RbPtO6I (P-31c)

RbPtO6I was built from KPtO6I (P312; itself a constructed crystal) by replacing K by Rb, then rearranging the I and Pt atoms into a pattern of space group P-31c.

Method
We optimised the atoms and lattice with plane-wave r2SCAN in VASP, keeping the symmetry. We then ran the hybrid HSE06 (VASP) on the result. For comparison we relaxed it with PBEsol (VASP).

Computing times, on virtual CPUs of a shared Intel Xeon server
Method | k-points | One run
r2SCAN (VASP) | 7×7×3 | 2.9 min on 6 CPUs
PBEsol (VASP) | 7×7×3 | 2.4 min on 4 CPUs
OFR2 (VASP) | 7×7×3 | 6.4 min on 4 CPUs
HSE06 (VASP) | 4×4×2 | 26 min on 16 CPUs
HSE06+BSE (VASP) | 6×6×2 | 39 min on 16 CPUs
One run is the wall time to compute the 18-atom cell from scratch, at fixed geometry with those k-points, plus any analysis of its bands, orbitals and charges, which differs between methods. The time of a method with +BSE in its name includes its semilocal bands and screening, but not the run whose gap it borrows.

Spin-orbit coupling is left out of the properties listed below, though the crystal holds I and Pt. The formation energy's elemental references include the I2 molecule.

Properties
Property | Method and value
Band gap (eV) | r2SCAN gives 2.54, HSE06 gives 3.86, PBEsol gives 2.00
Formation energy (eV/atom) | r2SCAN gives −0.858, PBEsol gives −0.864
Volume per atom (Å³) | r2SCAN gives 16.59, PBEsol gives 16.53
Harmonic-mean electron mass (m_e) | r2SCAN gives 2.654

In r2SCAN the gap is nearly direct in this ordered cell; the valence edge is mainly O p and Pt d; the conduction edge is mainly Pt d and O p. Excitons were added by the Bethe-Salpeter equation (HSE06+BSE, in VASP), on r2SCAN bands moved rigidly to the gap of HSE06. A supercell's folded zone can make an indirect gap and its exciton count as direct. In tests, such excitons' binding energies lay 10 to 90% above those of published calculations. The ions are held still. In a polar crystal their screening weakens the real binding, at times severalfold if it is well under 1 eV. HSE06's gap is often 1 to 3 eV too narrow in a wide-gap crystal, and about 1 eV in a thin film, which puts the excitons too low by as much, and an index up to 15% too high. In HSE06+BSE, the lowest direct exciton's binding energy is 1.76 eV and the lowest bright exciton's energy is 3.23 eV. The binding energy counts from the smallest direct gap, and that exciton is dark or weak.

Stability
At 0 K, the machine-learned potential SevenNet-0 finds no imaginary vibration in a supercell of 72 atoms.

Structure
data_RbPtO6I
_symmetry_space_group_name_H-M 'P-31c'
_symmetry_Int_Tables_number 163
_cell_length_a 5.193
_cell_length_b 5.193
_cell_length_c 12.786
_cell_angle_alpha 90
_cell_angle_beta 90
_cell_angle_gamma 120
loop_
_atom_site_label
_atom_site_fract_x
_atom_site_fract_y
_atom_site_fract_z
O1 0.3771 0.0163 0.3336
Rb1 0 0 0
I1 0.6667 0.3333 0.25
Pt1 0.3333 0.6667 0.25

Rb has 6 O at 2.86 Å; Pt has 6 O at 2.02 Å; I has 6 O at 1.91 Å.